Relaxed surfaces of Fe3Rh (P4/mmm)

Miller indices refer to the conventional cell with roughly a = 2.9 Å, c = 5.9 Å. A slab's termination, or an adsorbate's site, needn't be the most stable one. Unless it was free, the lattice is the bulk crystal's, which may come from another functional.

A (102) slab (15 Fe and 5 Rh atoms, net moment 49.2 μB), relaxed in r2SCAN:
20
Lattice="2.9213 0 0 0 8.2967 0 0 0 22.716" pbc="T T F"
Fe 1.461 4.185 7.245
Fe 1.461 8.245 7.167
Rh 0 2.093 7.292
Fe 0 6.202 7.251
Fe 1.461 6.2 9.245
Rh 0 0.009 9.277
Fe 1.461 2.134 9.318
Fe 0 4.175 9.275
Fe 1.461 4.157 11.309
Fe 1.461 0.093 11.407
Fe 0 2.125 11.358
Rh 0 6.273 11.358
Fe 0 0.075 13.441
Fe 1.461 2.116 13.398
Rh 0 4.24 13.439
Fe 1.461 6.346 13.471
Rh 0 2.156 15.424
Fe 1.461 0.065 15.471
Fe 1.461 4.302 15.549
Fe 0 6.345 15.465

A (110) slab (15 Fe and 5 Rh atoms, net moment 49.1 μB), relaxed in r2SCAN:
20
Lattice="4.1314 0 0 0 5.8905 0 0 0 22.6028" pbc="T T F"
Fe 0 0 7.229
Fe 2.066 1.415 7.169
Rh 0 2.945 7.228
Fe 2.066 4.475 7.169
Fe 2.066 0 9.216
Fe 0 1.415 9.239
Rh 2.066 2.945 9.236
Fe 0 4.476 9.239
Fe 0 0 11.301
Fe 2.066 1.414 11.301
Rh 0 2.945 11.301
Fe 2.066 4.477 11.301
Fe 2.066 0 13.386
Fe 0 1.415 13.364
Rh 2.066 2.945 13.366
Fe 0 4.476 13.364
Fe 0 0 15.374
Fe 2.066 1.415 15.434
Rh 0 2.945 15.375
Fe 2.066 4.475 15.434

A (101) slab (24 Fe and 8 Rh atoms, net moment 79.4 μB), relaxed in r2SCAN:
32
Lattice="2.9213 0 0 0 13.1503 0 0 0 24.8087" pbc="T T F"
Fe 0 0.11 7.342
Fe 1.461 11.271 7.866
Fe 1.461 4.623 7.96
Rh 0 2.655 8.488
Rh 0 9.288 8.539
Fe 1.461 7.202 9.043
Fe 1.461 0.64 9.165
Fe 0 5.3 9.768
Fe 0 11.856 9.788
Fe 1.461 3.355 10.445
Fe 1.461 9.927 10.465
Rh 0 1.337 11.127
Rh 0 7.898 11.074
Fe 1.461 5.9 11.727
Fe 1.461 12.454 11.721
Fe 0 3.99 12.387
Fe 0 10.543 12.421
Fe 1.461 2.08 13.087
Fe 1.461 8.633 13.081
Rh 0 0.047 13.681
Rh 0 6.636 13.734
Fe 1.461 4.607 14.343
Fe 1.461 11.179 14.363
Fe 0 2.677 15.021
Fe 0 9.234 15.041
Fe 1.461 0.743 15.644
Fe 1.461 7.332 15.766
Rh 0 5.245 16.27
Rh 0 11.879 16.321
Fe 1.461 9.91 16.849
Fe 1.461 3.262 16.942
Fe 0 1.273 17.467

A (100) slab (12 Fe and 4 Rh atoms, net moment 39.8 μB), relaxed in r2SCAN with the first 8 atoms held:
16
Lattice="2.9213 0 0 0 5.8905 0 0 0 24.5647" pbc="T T F"
Fe 0 0 10.091
Rh 0 2.945 10.091
Fe 1.461 1.416 11.552
Fe 1.461 4.474 11.552
Fe 0 0 13.013
Rh 0 2.945 13.013
Fe 1.461 1.416 14.473
Fe 1.461 4.474 14.473
Fe 0 0 7.241
Rh 0 2.945 7.224
Fe 1.461 1.434 8.603
Fe 1.461 4.456 8.603
Fe 0 0 15.941
Rh 0 2.945 15.992
Fe 1.461 1.346 17.32
Fe 1.461 4.545 17.32

A (103) slab (42 Fe and 14 Rh atoms, net moment 138.5 μB), relaxed in r2SCAN:
56
Lattice="2.9213 0 0 0 21.1194 0 0 0 25.7473" pbc="T T F"
Fe 0 21.018 7.336
Fe 1.461 1.935 7.583
Fe 1.461 12.682 7.568
Rh 0 14.675 8.037
Rh 0 4.009 8.111
Fe 1.461 16.716 8.386
Fe 1.461 6.069 8.462
Fe 0 8.041 8.819
Fe 0 18.709 8.764
Fe 1.461 10.066 9.082
Fe 1.461 20.672 9.223
Rh 0 12.152 9.527
Rh 0 1.617 9.672
Fe 1.461 14.271 10.031
Fe 1.461 3.692 10.119
Fe 0 16.303 10.382
Fe 0 5.692 10.452
Fe 1.461 7.687 10.784
Fe 1.461 18.286 10.777
Rh 0 9.762 11.185
Rh 0 20.341 11.31
Fe 1.461 11.834 11.647
Fe 1.461 1.28 11.765
Fe 0 13.84 12.007
Fe 0 3.284 12.121
Fe 1.461 15.856 12.367
Fe 1.461 5.285 12.456
Rh 0 7.353 12.874
Rh 0 17.913 12.874
Fe 1.461 9.422 13.291
Fe 1.461 19.97 13.38
Fe 0 11.423 13.626
Fe 0 0.867 13.741
Fe 1.461 13.427 13.983
Fe 1.461 2.873 14.101
Rh 0 15.486 14.437
Rh 0 4.945 14.563
Fe 1.461 7.02 14.964
Fe 1.461 17.541 14.97
Fe 0 9.015 15.295
Fe 0 19.523 15.365
Fe 1.461 11.015 15.629
Fe 1.461 0.436 15.716
Rh 0 13.09 16.075
Rh 0 2.555 16.221
Fe 1.461 15.155 16.524
Fe 1.461 4.641 16.666
Fe 0 6.666 16.929
Fe 0 17.117 16.984
Fe 1.461 8.638 17.286
Fe 1.461 19.11 17.361
Rh 0 10.698 17.636
Rh 0 0.032 17.71
Fe 1.461 2.024 18.179
Fe 1.461 12.772 18.165
Fe 0 14.808 18.412

A (212) slab (27 Fe and 9 Rh atoms, net moment 89.6 μB), relaxed in r2SCAN:
36
Lattice="6.5323 0 0 1.3065 6.444 0 0 0 23.9398" pbc="T T F"
Fe 7.114 5.845 7.229
Fe 1.192 1.042 7.292
Fe 3.175 2.58 7.299
Rh 5.18 4.196 7.328
Fe 3.28 0.052 8.301
Fe 5.255 1.585 8.349
Fe 0.683 3.181 8.368
Rh 2.606 4.825 8.351
Fe 0.648 0.567 9.567
Fe 2.622 2.119 9.577
Fe 4.574 3.664 9.623
Rh 6.527 5.35 9.591
Fe 4.575 1.089 10.757
Fe 6.536 2.655 10.772
Fe 1.965 4.214 10.783
Rh 3.928 5.876 10.766
Fe 1.959 1.629 11.934
Fe 3.919 3.178 11.97
Fe 5.88 4.728 12.006
Rh 1.306 6.401 11.97
Rh 3.911 0.481 13.174
Fe 5.873 2.143 13.156
Fe 1.302 3.702 13.167
Fe 3.264 5.268 13.183
Rh 1.312 1.007 14.349
Fe 3.265 2.693 14.317
Fe 5.217 4.238 14.363
Fe 7.19 5.79 14.372
Rh 5.233 1.532 15.589
Fe 7.156 3.176 15.572
Fe 2.584 4.772 15.591
Fe 4.559 6.305 15.639
Rh 2.659 2.161 16.611
Fe 4.664 3.777 16.641
Fe 6.647 5.315 16.648
Fe 0.725 0.512 16.711

A (211) slab (48 Fe and 16 Rh atoms, net moment 159.1 μB), relaxed in r2SCAN:
64
Lattice="6.5751 0 0 -1.3833 11.9888 0 0 0 24.5438" pbc="T T F"
Fe 6.526 0.177 7.345
Fe -0.785 9.733 7.583
Fe 3.181 3.587 7.653
Rh 3.952 1.162 7.888
Rh -0.137 7.207 7.916
Fe 3.28 10.687 8.127
Fe 0.673 4.73 8.165
Fe 1.252 2.281 8.456
Fe 3.897 8.316 8.488
Fe 0.581 11.865 8.715
Fe 4.483 5.886 8.759
Rh 5.261 3.467 9.051
Rh 1.271 9.419 9.051
Fe 1.992 6.953 9.321
Fe 5.94 1.01 9.445
Fe 2.576 4.554 9.72
Fe 5.19 10.578 9.725
Fe 3.224 2.159 10.052
Fe -0.764 8.167 10.065
Rh -0.038 5.717 10.361
Rh 2.552 11.691 10.363
Fe 0.675 3.263 10.686
Fe 3.275 9.246 10.661
Fe 1.313 0.863 10.998
Fe 3.889 6.845 10.979
Fe 4.52 4.451 11.314
Fe 0.533 10.44 11.307
Rh 1.263 7.985 11.621
Rh 5.228 2.01 11.66
Fe 1.981 5.548 11.939
Fe 4.578 11.551 11.941
Fe 2.599 3.147 12.262
Fe 5.189 9.142 12.282
Fe 3.21 0.737 12.602
Fe -0.769 6.74 12.604
Rh -0.05 4.303 12.922
Rh 2.56 10.278 12.884
Fe 0.68 1.848 13.237
Fe 3.268 7.837 13.23
Fe -0.1 11.426 13.545
Fe 3.899 5.443 13.565
Fe 4.513 3.042 13.882
Fe 0.538 9.026 13.858
Rh 5.236 0.597 14.181
Rh 1.251 6.571 14.183
Fe 1.977 4.122 14.479
Fe 4.564 10.129 14.491
Fe 2.598 1.71 14.818
Fe 5.212 7.735 14.824
Fe 1.847 11.278 15.098
Fe 5.796 5.335 15.223
Rh -0.059 2.869 15.493
Rh 2.527 8.821 15.493
Fe 0.631 0.424 15.829
Fe 3.305 6.402 15.785
Fe 3.891 3.972 16.056
Fe -0.04 10.007 16.088
Fe 4.508 1.601 16.417
Fe 0.539 7.558 16.379
Rh 1.349 5.081 16.627
Rh 3.836 11.127 16.656
Fe 4.607 8.702 16.89
Fe 1.998 2.555 16.961
Fe 2.645 0.122 17.199

A (201) slab (48 Fe and 16 Rh atoms, net moment 159.2 μB), relaxed in r2SCAN:
64
Lattice="2.9213 0 0 0 24.2757 0 0 0 25.6819" pbc="T T F"
Rh 0 2.906 7.301
Fe 1.461 10.34 7.636
Fe 1.461 22.548 7.674
Fe 0 5.832 7.999
Fe 0 18.042 7.981
Fe 1.461 1.069 8.194
Fe 1.461 13.09 8.284
Rh 0 8.534 8.56
Rh 0 20.74 8.605
Fe 1.461 16.18 8.886
Fe 1.461 4.014 8.981
Fe 0 11.422 9.251
Fe 0 23.606 9.288
Fe 1.461 6.721 9.688
Fe 1.461 18.905 9.682
Rh 0 14.32 9.917
Rh 0 2.151 10.033
Fe 1.461 9.658 10.328
Fe 1.461 21.843 10.37
Fe 0 17.139 10.684
Fe 0 4.997 10.771
Fe 1.461 12.47 11.029
Fe 1.461 0.323 11.074
Rh 0 7.853 11.439
Rh 0 20.015 11.454
Fe 1.461 3.28 11.832
Fe 1.461 15.431 11.763
Fe 0 10.74 12.067
Fe 0 22.879 12.136
Fe 1.461 6.017 12.505
Fe 1.461 18.155 12.457
Rh 0 13.602 12.802
Rh 0 1.441 12.88
Fe 1.461 9.026 13.177
Fe 1.461 21.163 13.224
Fe 0 16.439 13.546
Fe 0 4.303 13.615
Fe 1.461 11.763 13.85
Fe 1.461 23.888 13.919
Rh 0 7.19 14.243
Rh 0 19.304 14.228
Fe 1.461 14.719 14.608
Fe 1.461 2.573 14.653
Fe 0 10.046 14.91
Fe 0 22.179 14.998
Fe 1.461 17.475 15.311
Fe 1.461 5.385 15.354
Rh 0 12.892 15.649
Rh 0 0.723 15.765
Fe 1.461 8.322 15.994
Fe 1.461 20.413 16
Fe 0 3.621 16.431
Fe 0 15.713 16.394
Fe 1.461 11.028 16.701
Fe 1.461 23.138 16.796
Rh 0 6.509 17.122
Rh 0 18.579 17.077
Fe 1.461 1.953 17.398
Fe 1.461 13.974 17.488
Fe 0 9.211 17.683
Fe 0 21.277 17.701
Fe 1.461 4.703 18.046
Fe 1.461 16.771 18.008
Rh 0 12.136 18.381

A (210) slab (48 Fe and 16 Rh atoms, net moment 159.1 μB), relaxed in r2SCAN:
64
Lattice="6.5323 0 0 0 11.781 0 0 0 24.7917" pbc="T T F"
Fe 0.656 4.489 7.326
Fe 0.656 7.292 7.326
Rh 2.611 2.945 7.903
Fe 2.582 5.891 7.881
Rh 2.611 8.836 7.903
Fe 2.525 0 7.965
Fe 4.556 4.46 8.44
Fe 4.556 7.321 8.44
Fe 4.572 1.38 8.482
Fe 4.572 10.401 8.482
Fe 0.053 0 9.125
Rh 6.499 2.907 9.109
Fe 0.004 5.891 9.13
Rh 6.499 8.874 9.109
Fe 1.958 1.423 9.808
Fe 1.96 4.454 9.787
Fe 1.96 7.327 9.787
Fe 1.958 10.358 9.808
Fe 3.925 0 10.434
Rh 3.933 2.932 10.435
Fe 3.927 5.891 10.404
Rh 3.933 8.849 10.435
Fe 5.889 1.402 11.102
Fe 5.882 4.463 11.069
Fe 5.882 7.318 11.069
Fe 5.889 10.379 11.102
Fe 1.301 5.891 11.735
Fe 1.307 0 11.766
Rh 1.308 2.945 11.759
Rh 1.308 8.836 11.759
Fe 3.263 1.412 12.406
Fe 3.27 4.479 12.386
Fe 3.27 7.302 12.386
Fe 3.263 10.369 12.406
Rh 5.224 2.945 13.033
Fe 5.226 5.891 13.026
Rh 5.224 8.836 13.033
Fe 5.231 0 13.057
Fe 0.651 1.427 13.722
Fe 0.643 4.488 13.69
Fe 0.643 7.293 13.69
Fe 0.651 10.354 13.722
Fe 2.605 0 14.387
Rh 2.6 2.958 14.356
Fe 2.607 5.891 14.358
Rh 2.6 8.823 14.356
Fe 4.572 1.437 15.005
Fe 4.575 4.467 14.984
Fe 4.575 7.314 14.984
Fe 4.572 10.344 15.005
Fe 6.528 0 15.661
Rh 0.033 2.983 15.683
Fe 6.479 5.891 15.667
Rh 0.033 8.798 15.683
Fe 1.96 4.511 16.309
Fe 1.96 7.27 16.309
Fe 1.976 1.431 16.352
Fe 1.976 10.35 16.352
Fe 4.008 5.891 16.826
Fe 3.95 0 16.911
Rh 3.921 2.946 16.889
Rh 3.921 8.835 16.889
Fe 5.876 1.402 17.465
Fe 5.876 10.379 17.465

A (114) slab (27 Fe and 9 Rh atoms, net moment 89.6 μB), relaxed in r2SCAN:
36
Lattice="4.1314 0 0 0 10.1475 0 0 0 24.0249" pbc="T T F"
Fe 0 9.183 7.247
Fe 0 4.162 7.314
Fe 0 6.663 7.288
Rh 0 1.665 7.365
Fe 2.066 5.125 8.347
Fe 2.066 7.632 8.309
Rh 2.066 0.011 8.383
Fe 2.066 2.624 8.395
Fe 0 3.434 9.6
Fe 0 5.91 9.573
Rh 0 8.485 9.618
Fe 0 0.917 9.671
Fe 2.066 1.741 10.803
Fe 2.066 4.237 10.764
Rh 2.066 6.813 10.807
Fe 2.066 9.386 10.854
Fe 0 0.055 12.012
Fe 0 2.559 11.953
Rh 0 5.129 12.012
Fe 0 7.699 12.072
Fe 2.066 0.872 13.17
Rh 2.066 3.445 13.218
Fe 2.066 8.518 13.222
Fe 2.066 6.022 13.261
Rh 0 1.773 14.407
Fe 0 6.824 14.425
Fe 0 9.341 14.354
Fe 0 4.348 14.452
Rh 2.066 0.1 15.641
Fe 2.066 7.634 15.63
Fe 2.066 2.626 15.716
Fe 2.066 5.133 15.678
Fe 0 3.596 16.737
Fe 0 6.096 16.711
Rh 0 8.593 16.66
Fe 0 1.075 16.778
